Relaxed structures from a DFT study of these cases:
- bis(2,4-dimethylpentadienyl)ruthenium adsorbed on a full inhibitor layer of acetylacetone (enol) (bound by Hacac + NH2* → C5H7O2* + NH3; 3.4 per nm²) on amorphous Si3N4 with 4.3 NH2 and 4.3 NH per nm²
- the reaction [C5H7O2]* + Ru(dmpd)2 → dmpd* + [C5H7O2]Ru(dmpd) (Ru(dmpd)2 = bis(2,4-dimethylpentadienyl)ruthenium) at a full inhibitor layer of acetylacetone (enol) (bound by Hacac + NH2* → C5H7O2* + NH3; 3.4 per nm²) on amorphous Si3N4 with 4.3 NH2 and 4.3 NH per nm²
- the reaction N-H* + Ru(dmpd)2 → N-Ru(dmpd)* + Hdmpd (Ru(dmpd)2 = bis(2,4-dimethylpentadienyl)ruthenium) at a full inhibitor layer of acetylacetone (enol) (bound by Hacac + NH2* → C5H7O2* + NH3; 3.4 per nm²) on amorphous Si3N4 with 4.3 NH2 and 4.3 NH per nm²
- bis(2,4-dimethylpentadienyl)ruthenium adsorbed on a full inhibitor layer of acetylacetone (enol) (bound by Hacac + NH2* → C5H7O2* + NH3; 3.4 per nm²), less one molecule per cell, on amorphous Si3N4 with 4.3 NH2 and 4.3 NH per nm²
- the reaction N-H* + Ru(dmpd)2 → N-Ru(dmpd)* + Hdmpd (Ru(dmpd)2 = bis(2,4-dimethylpentadienyl)ruthenium) at a full inhibitor layer of acetylacetone (enol) (bound by Hacac + NH2* → C5H7O2* + NH3; 3.4 per nm²), less one molecule per cell, on amorphous Si3N4 with 4.3 NH2 and 4.3 NH per nm²
- the reaction [C5H7O2]* + Ru(dmpd)2 → dmpd* + [C5H7O2]Ru(dmpd) (Ru(dmpd)2 = bis(2,4-dimethylpentadienyl)ruthenium) at a full inhibitor layer of acetylacetone (enol) (bound by Hacac + NH2* → C5H7O2* + NH3; 3.4 per nm²), less one molecule per cell, on amorphous Si3N4 with 4.3 NH2 and 4.3 NH per nm²

They can include metastable forms and reference structures, such as a clean host or a free molecule. Learned potentials proposed many of the starting structures, and made any amorphous part.

A slab (C15H43N43O6Si31), relaxed in r2SCAN+rVV10 with the first 39 atoms held:
138
Lattice="10.7284 0 0 0.5929 10.8538 0 0 0 27.5" pbc="T T F"
H 2.188 4.547 6
H 5.754 2.33 6.18
H 10.494 4.261 6.169
H 3.997 7.335 6.398
H 6.981 8.052 6.417
H 3.483 2.948 6.589
H 6.258 10.457 6.727
H 5.228 4.859 6.786
Si 1.007 4.577 6.898
H 1.956 8.568 7.009
H 10.335 1.802 7.178
N 3.734 6.919 7.282
Si 5.192 1.868 7.478
N 3.711 2.662 7.536
N 8.811 6.255 7.483
H 2.967 10.382 7.474
N 5.474 0.144 7.553
H 8.732 0.884 7.605
H 11.187 8.916 7.608
N 0.959 6.191 7.706
Si 7.428 7.49 7.714
N 8.138 0.096 7.828
Si 4.791 5.75 7.882
Si 2.231 7.385 7.867
N 10.335 8.554 8.019
N 1.193 3.546 8.275
Si 10.277 6.88 8.401
N 3.258 10.443 8.433
Si 10.619 2.415 8.501
N 6.178 6.616 8.522
Si 6.697 0.455 8.707
N 6.376 2.136 8.839
Si 2.889 3.427 8.774
Si 9.291 9.658 8.783
Si 8.696 4.95 8.914
N 7.897 8.588 8.904
N 9.094 3.269 8.985
N 3.942 4.813 9.137
N 2.371 7.853 9.543
Si 2.257 0.797 9.61
N 0.536 1.132 9.556
Si 3.485 9.263 9.632
Si 7.502 3.026 9.84
N 9.793 5.966 9.79
N 7.275 4.738 9.894
N 3.065 2.266 10.001
N 4.986 8.641 10.011
Si 6.645 8.918 10.039
Si 6.426 6.198 10.215
N 7.106 10.531 10.346
N 9.652 10.509 10.321
Si 3.932 5.097 10.825
N 3.422 10.567 10.799
Si 10.535 0.257 10.901
Si 1.962 7.077 11.11
N 7.053 7.585 11.088
N 5.014 6.293 11.238
N 2.312 5.347 11.315
N 7.802 2.45 11.454
Si 10.022 5.76 11.456
Si 8.427 10.34 11.516
Si 3.666 2.449 11.617
N 4.651 3.787 11.579
Si 4.701 7.954 11.621
N 0.972 9.683 11.639
N 11.102 7.062 11.743
N 10.518 4.123 11.811
N 3.037 7.993 12.14
N 4.747 1.268 12.234
Si 4.391 10.698 12.241
N 10.508 1.363 12.263
Si 9.445 2.77 12.296
H 5.154 3.993 12.439
Si 1.431 4.24 12.351
Si 10.645 8.572 12.442
N 8.957 8.863 12.388
Si 6.465 1.775 12.544
N 8.718 6.035 12.54
Si 7.914 7.516 12.532
N 2.228 2.711 12.593
N 5.291 9.277 12.597
N 7.4 0.394 12.906
Si 2.154 9.349 12.876
Si 1.289 1.373 13.207
H 8.566 5.332 13.256
N 2.96 10.83 13.304
H 5.221 9.031 13.592
H 7.822 10.664 13.714
N 6.213 2.906 13.804
H 3.709 6.077 13.753
N 9.053 3.184 13.912
O 1.244 4.882 13.896
O 6.956 7.566 13.915
N 0.872 8.78 13.892
H 3.849 4.346 14.094
H 7.024 3.393 14.169
H 9.737 3.732 14.437
H 8.77 2.408 14.496
H 5.516 2.704 14.504
C 3.536 5.307 14.508
H 0.995 8.095 14.627
O 0.806 1.62 14.778
H 9.478 0.106 14.912
C 2.093 5.238 14.858
O 4.316 8.268 14.99
H 9.306 8.45 14.975
H 3.477 1.616 15.129
H 9.132 6.712 15.236
C 7.297 7.788 15.191
H 4.145 5.536 15.379
C 8.742 7.691 15.525
C 1.52 1.224 15.861
C 9.317 0.21 15.988
C 2.864 1.853 16.004
O 10.117 4.818 16.025
H 2.75 2.94 16.05
C 1.652 5.526 16.112
C 4.94 8.225 16.053
H 9.23 1.277 16.206
C 6.376 8.07 16.158
H 8.999 10.542 16.282
C 0.305 5.374 16.629
H 8.927 7.851 16.584
C 1.036 0.332 16.75
C 11.078 10.482 16.742
H 2.4 5.89 16.806
H 3.371 1.505 16.902
H 6.787 8.164 17.156
H 3.129 8.47 17.178
C 4.195 8.345 17.36
O 10.947 9.455 17.403
H 1.696 0.042 17.559
H 4.572 9.198 17.931
C 10.804 5.948 18.005
H 10.98 7.029 17.99
H 4.371 7.461 17.98
H 9.786 5.742 18.329
H 0.783 5.519 18.72

A slab (C29H65N43O6RuSi31), relaxed in r2SCAN+rVV10 with the first 39 atoms held:
175
Lattice="10.7284 0 0 0.5929 10.8538 0 0 0 30" pbc="T T F"
H 2.188 4.547 6
H 5.754 2.33 6.18
H 10.494 4.261 6.169
H 3.997 7.335 6.398
H 6.981 8.052 6.417
H 3.483 2.948 6.589
H 6.258 10.457 6.727
H 5.228 4.859 6.786
Si 1.007 4.577 6.898
H 1.956 8.568 7.009
H 10.335 1.802 7.178
N 3.734 6.919 7.282
Si 5.192 1.868 7.478
N 3.711 2.662 7.536
N 8.811 6.255 7.483
H 2.967 10.382 7.474
N 5.474 0.144 7.553
H 8.732 0.884 7.606
H 11.187 8.916 7.608
N 0.959 6.191 7.706
Si 7.428 7.49 7.714
N 8.138 0.096 7.828
Si 4.791 5.75 7.882
Si 2.231 7.385 7.867
N 10.335 8.554 8.019
N 1.193 3.546 8.275
Si 10.277 6.88 8.401
N 3.258 10.443 8.433
Si 10.619 2.415 8.501
N 6.178 6.616 8.522
Si 6.697 0.455 8.707
N 6.376 2.136 8.839
Si 2.889 3.427 8.774
Si 9.291 9.658 8.783
Si 8.696 4.95 8.914
N 7.897 8.588 8.904
N 9.094 3.269 8.985
N 3.942 4.813 9.137
N 2.371 7.853 9.543
Si 2.277 0.809 9.622
N 0.555 1.155 9.559
Si 3.484 9.267 9.636
N 9.785 5.966 9.78
Si 7.489 3.016 9.884
N 7.275 4.737 9.903
N 3.064 2.295 10.047
N 4.985 8.639 10
Si 6.64 8.922 10.027
Si 6.424 6.194 10.211
N 7.095 10.532 10.334
N 9.651 10.563 10.292
Si 3.941 5.078 10.82
N 3.458 10.578 10.802
Si 10.532 0.297 10.888
Si 1.98 7.058 11.078
N 7.011 7.593 11.096
N 5.01 6.282 11.231
N 2.321 5.328 11.291
Si 10.032 5.757 11.438
N 7.773 2.461 11.521
Si 8.426 10.367 11.472
N 4.65 3.793 11.647
Si 4.725 7.953 11.606
N 0.989 9.701 11.551
Si 3.67 2.445 11.684
N 0.39 7.059 11.676
N 10.537 4.115 11.77
N 3.047 7.988 12.107
N 4.752 1.274 12.299
N 10.499 1.373 12.281
Si 9.419 2.794 12.29
Si 1.425 4.244 12.327
Si 10.654 8.578 12.325
N 8.976 8.86 12.276
Si 4.402 10.704 12.265
H 5.154 4.084 12.475
N 8.743 6.057 12.531
Si 7.938 7.532 12.496
N 5.274 9.266 12.621
N 2.211 2.719 12.69
Si 6.476 1.733 12.801
Si 2.15 9.351 12.796
N 7.438 0.337 12.899
H 8.551 5.297 13.186
Si 1.259 1.339 13.252
H 3.672 6.092 13.32
N 2.948 10.812 13.297
H 5.203 9.023 13.616
H 7.98 10.571 13.689
N 9.026 3.357 13.829
O 1.221 5.053 13.816
N 0.857 8.756 13.775
O 7.02 7.657 13.919
H 3.832 4.556 14.174
N 6.335 2.518 14.315
H 8.19 3.06 14.322
C 3.514 5.599 14.274
H 5.381 2.85 14.418
H 9.704 3.845 14.396
H 0.978 8.016 14.452
C 2.08 5.632 14.639
O 0.716 1.297 14.847
H 6.647 4.596 14.938
H 9.383 7.208 14.89
H 9.322 8.965 14.857
H 4.117 6.103 15.013
C 7.438 8.019 15.131
O 4.427 8.377 15.215
C 8.904 8.079 15.338
H 2.374 3.281 15.352
H 7.233 10.671 15.358
H 8.415 0.259 15.476
H 4.912 0.321 15.596
H 0.712 3.746 15.657
H 5.946 5.995 15.729
C 1.69 6.16 15.841
H 0.632 9.958 15.758
C 7.434 0.249 15.943
C 6.579 5.13 15.89
O 10.15 5.502 15.941
H 2.252 9.352 15.924
C 1.14 1.734 16.038
C 1.536 3.149 16.039
H 8.556 3.886 16.039
H 3.823 1.695 16.053
H 7.569 5.502 16.154
C 6.595 8.3 16.168
C 5.162 8.382 16.211
C 4.7 1.109 16.305
H 2.481 6.615 16.42
H 9.152 8.109 16.396
H 3.864 4.317 16.495
C 0.418 5.982 16.488
C 1.331 9.55 16.483
Ru 6.653 2.099 16.657
H 9.509 2.481 16.687
C 8.604 3.078 16.739
H 0.961 8.615 16.894
H 1.819 3.501 17.028
C 5.972 4.295 16.992
H 7.096 8.465 17.113
C 1.178 1.054 17.216
C 4.535 4.633 17.289
C 7.415 0.146 17.352
H 4.424 5.719 17.376
H 3.566 8.057 17.62
C 4.548 8.526 17.585
C 1.629 10.513 17.567
H 9.514 0.371 17.674
C 5.01 1.005 17.672
H 4.383 9.587 17.782
C 8.005 3.23 18.006
C 0.357 6.294 17.97
H 9.494 9.615 17.968
C 6.268 0.496 18.114
H 1.442 1.67 18.066
C 6.697 3.783 18.083
C 9.266 10.677 18.094
H 4.192 4.189 18.222
H 10.083 6.631 18.236
H 1.101 7.019 18.304
H 3.457 2.31 18.366
H 5.185 8.129 18.376
H 0.536 5.356 18.507
C 4.095 1.518 18.746
O 1.793 10.153 18.735
H 6.182 3.668 19.035
H 3.434 0.708 19.072
H 9.514 2.13 19.091
H 8.612 0.026 19.161
H 6.43 0.539 19.19
C 8.675 2.796 19.276
H 4.642 1.882 19.616
H 9.075 3.695 19.757
H 7.987 2.331 19.986

A slab (C22H53N43O6RuSi31), relaxed in r2SCAN+rVV10 with the first 39 atoms held:
156
Lattice="10.7284 0 0 0.5929 10.8538 0 0 0 30" pbc="T T F"
H 2.188 4.547 6
H 5.754 2.33 6.18
H 10.494 4.261 6.169
H 3.997 7.335 6.398
H 6.981 8.052 6.417
H 3.483 2.948 6.589
H 6.258 10.457 6.727
H 5.228 4.859 6.786
Si 1.007 4.577 6.898
H 1.956 8.568 7.009
H 10.335 1.802 7.178
N 3.734 6.919 7.282
Si 5.192 1.868 7.478
N 3.711 2.662 7.536
N 8.811 6.255 7.483
H 2.967 10.382 7.474
N 5.474 0.144 7.553
H 8.732 0.884 7.606
H 11.187 8.916 7.608
N 0.959 6.191 7.706
Si 7.428 7.49 7.714
N 8.138 0.096 7.828
Si 4.791 5.75 7.882
Si 2.231 7.385 7.867
N 10.335 8.554 8.019
N 1.193 3.546 8.275
Si 10.277 6.88 8.401
N 3.258 10.443 8.433
Si 10.619 2.415 8.501
N 6.178 6.616 8.522
Si 6.697 0.455 8.707
N 6.376 2.136 8.839
Si 2.889 3.427 8.774
Si 9.291 9.658 8.783
Si 8.696 4.95 8.914
N 7.897 8.588 8.904
N 9.094 3.269 8.985
N 3.942 4.813 9.137
N 2.371 7.853 9.543
Si 2.264 0.797 9.618
N 0.543 1.158 9.581
Si 3.494 9.26 9.629
Si 7.501 3.025 9.847
N 9.778 5.97 9.794
N 7.275 4.737 9.896
N 3.064 2.276 10.012
N 4.995 8.632 10.008
Si 6.653 8.911 10.045
Si 6.424 6.192 10.215
N 7.103 10.528 10.338
N 9.646 10.555 10.31
Si 3.933 5.086 10.829
N 3.439 10.56 10.792
Si 10.524 0.287 10.911
Si 1.968 7.061 11.089
N 7.066 7.564 11.092
N 5.01 6.288 11.234
N 2.304 5.328 11.298
N 7.796 2.473 11.472
Si 10.013 5.764 11.455
Si 8.422 10.365 11.505
Si 3.661 2.442 11.632
N 4.636 3.791 11.626
Si 4.703 7.948 11.614
N 0.986 9.701 11.586
N 11.11 7.06 11.711
N 10.486 4.105 11.803
N 3.038 7.984 12.118
N 4.746 1.259 12.208
Si 4.407 10.692 12.233
N 10.484 1.361 12.332
Si 9.4 2.751 12.304
Si 1.408 4.224 12.319
N 8.977 8.89 12.327
Si 10.654 8.586 12.376
H 5.164 4.014 12.467
Si 7.935 7.556 12.532
Si 6.457 1.794 12.607
N 2.202 2.701 12.61
N 8.745 6.067 12.601
N 5.285 9.259 12.601
Si 2.161 9.35 12.825
N 7.382 0.39 12.888
Si 1.293 1.341 13.247
N 2.971 10.812 13.286
H 9.078 5.808 13.533
H 5.205 9.034 13.601
H 3.566 6.388 13.709
O 1.169 4.942 13.831
N 0.879 8.767 13.819
H 7.915 10.736 13.758
N 6.187 2.832 13.925
H 8.453 4.067 13.862
O 7.03 7.677 13.943
N 8.942 3.175 13.965
H 3.756 4.668 14.065
H 5.245 2.617 14.241
H 9.779 3.418 14.497
C 3.389 5.616 14.46
H 1.01 8.048 14.517
C 1.935 5.536 14.734
O 0.877 1.449 14.87
H 3.251 2.767 14.902
H 9.112 9.396 14.948
H 9.439 7.672 14.961
C 7.369 8.168 15.141
O 4.336 8.349 15.099
H 3.948 5.888 15.349
C 8.808 8.445 15.392
Ru 7.425 2.628 15.519
O 9.818 5.49 15.559
H 0.57 10.133 15.738
C 2.648 2.736 15.811
H 1.989 3.601 15.792
H 9.441 0.864 15.887
C 1.81 1.52 15.868
C 1.384 6.009 15.892
C 5.024 8.325 16.122
C 6.469 8.403 16.133
H 4.905 1.689 16.221
C 10.726 5.897 16.291
C 8.551 1.16 16.436
H 4.724 4.265 16.524
H 8.998 8.494 16.46
H 10.686 3.026 16.626
H 2.077 6.421 16.614
H 1.055 8.695 16.628
C 5.891 1.742 16.668
H 3.283 2.811 16.683
C 0.743 9.736 16.73
H 7.97 0.309 16.784
C 1.949 0.711 16.943
H 6.199 0.802 17.115
H 6.908 8.667 17.088
C 6.293 2.981 17.237
C 8.751 2.327 17.258
H 10.557 9.757 17.323
C 5.408 4.191 17.366
H 6.004 5.106 17.389
H 3.305 8.105 17.388
C 10.126 2.852 17.544
C 4.379 8.241 17.477
C 1.805 10.445 17.5
H 2.721 1.04 17.63
C 7.667 3.149 17.619
C 10.426 6.324 17.71
H 9.369 6.179 17.926
H 10.694 7.371 17.863
H 7.936 4.124 18.018
H 4.551 9.165 18.036
H 10.692 2.133 18.139
H 10.077 3.787 18.096
H 4.817 7.429 18.064
H 4.81 4.147 18.283
H 11.033 5.753 18.417
O 2.071 10.077 18.641
